Relaxed surfaces of ZnRhAl2 (P-3m1)

Miller indices refer to the conventional cell with roughly a = 4.2 Å, c = 7.9 Å. A slab's termination, or an adsorbate's site, needn't be the most stable one. Unless it was free, the lattice is the bulk crystal's, which may come from another functional.

A (0001) slab (4 Al, 2 Rh and 2 Zn atoms), relaxed in RPBE:
8
Lattice="4.2402 0 0 -2.1201 3.6721 0 0 0 21.3077" pbc="T T F"
Zn 0 2.448 7.403
Al 0 0 8.398
Rh 2.12 1.224 8.736
Al 0 2.448 10.025
Al 2.12 1.224 11.283
Rh 0 2.448 12.572
Al 0 0 12.909
Zn 2.12 1.224 13.905

A (0001) slab with CO added as an adsorbate (12 Al, 1 C, 1 O, 6 Rh and 6 Zn atoms), relaxed in RPBE with the first 12 atoms held:
26
Lattice="0 7.3442 0 -6.3603 3.6721 0 0 0 21.3077" pbc="T T F"
Zn -4.24 2.448 6.153
Zn 0 2.448 6.153
Zn -2.12 6.12 6.153
Al 0 0 7.148
Al -2.12 3.672 7.148
Al -4.24 7.344 7.148
Rh -2.12 1.224 7.486
Rh -4.24 4.896 7.486
Rh 0 4.896 7.486
Al -4.24 2.448 8.775
Al 0 2.448 8.775
Al -2.12 6.12 8.775
Al -2.12 1.225 10.04
Al -0.001 4.896 10.04
Al -4.239 4.896 10.077
Rh -4.24 2.458 11.312
Rh -6.353 6.117 11.312
Rh -2.127 6.117 11.312
Al -2.116 3.671 11.655
Al -4.24 7.35 11.65
Al -0.003 7.343 11.65
Zn -2.119 1.224 12.65
Zn -6.359 8.57 12.65
Zn -4.242 4.9 12.735
C -4.23 4.871 14.753
O -4.216 4.838 15.902

A (0001) slab with CO added as an adsorbate (12 Al, 1 C, 1 O, 6 Rh and 6 Zn atoms), relaxed in RPBE with the first 12 atoms held:
26
Lattice="0 7.3442 0 -6.3603 3.6721 0 0 0 21.3077" pbc="T T F"
Zn -4.24 2.448 6.153
Zn 0 2.448 6.153
Zn -2.12 6.12 6.153
Al 0 0 7.148
Al -2.12 3.672 7.148
Al -4.24 7.344 7.148
Rh -2.12 1.224 7.486
Rh -4.24 4.896 7.486
Rh 0 4.896 7.486
Al -4.24 2.448 8.775
Al 0 2.448 8.775
Al -2.12 6.12 8.775
Al -2.12 1.311 10.039
Al -4.165 4.853 10.039
Al -0.074 4.853 10.04
Rh -4.179 2.483 11.322
Rh -0.059 2.483 11.321
Rh -2.119 6.051 11.321
Al 0 0.001 11.514
Al -4.239 7.344 11.514
Al -2.118 3.673 12.211
Zn -4.366 4.969 12.636
Zn -2.12 8.422 12.636
Zn -6.231 8.643 12.637
C -2.116 3.674 14.276
O -2.117 3.674 15.436
